Relaxed crystal structures

BaNiF4 (Cmc21), relaxed in PBE:
{"group": "Cmc2_1", "cell": {"a": 4.192, "b": 14.801, "c": 5.868}, "sites": [["Ba", "4a", 0, 0.147, 0], ["Ni", "4a", 0, 0.4134, 0.0428], ["F", "4a", 0, 0.0814, 0.5501], ["F", "4a", 0, 0.3021, 0.2359], ["F", "4a", 0, 0.3366, 0.7672], ["F", "4a", 0, 0.473, 0.3589]]}

Rb2NiPdF6 (Fm-3m), relaxed in PBE:
{"group": "Fm-3m", "cell": {"a": 8.478}, "sites": [["Rb", "8c", 0.25, 0.25, 0.25], ["Ni", "4a", 0, 0, 0], ["Pd", "4b", 0.5, 0.5, 0.5], ["F", "24e", 0.2379, 0, 0]]}

Na2NiPdF6 (P21/c), relaxed in PBE:
{"group": "P2_1/n", "cell": {"a": 5.551, "b": 5.775, "c": 7.987, "beta": 89.83}, "sites": [["Na", "4e", 0.9828, 0.5598, 0.2499], ["Ni", "2a", 0, 0, 0], ["Pd", "2d", 0, 0, 0.5], ["F", "4e", 0.1133, 0.9545, 0.237], ["F", "4e", 0.7082, 0.8128, 0.0572], ["F", "4e", 0.1816, 0.7111, 0.9376]]}

KNaNi2F6 (Fm-3m), relaxed in PBE:
{"group": "Fm-3m", "cell": {"a": 8.041}, "sites": [["K", "4a", 0, 0, 0], ["Na", "4b", 0.5, 0.5, 0.5], ["Ni", "8c", 0.25, 0.25, 0.25], ["F", "24d", 0, 0.25, 0.25]]}

KAgNi2F6 (Fm-3m), relaxed in PBE:
{"group": "Fm-3m", "cell": {"a": 8.062}, "sites": [["K", "4a", 0, 0, 0], ["Ag", "4b", 0.5, 0.5, 0.5], ["Ni", "8c", 0.25, 0.25, 0.25], ["F", "24d", 0, 0.25, 0.25]]}
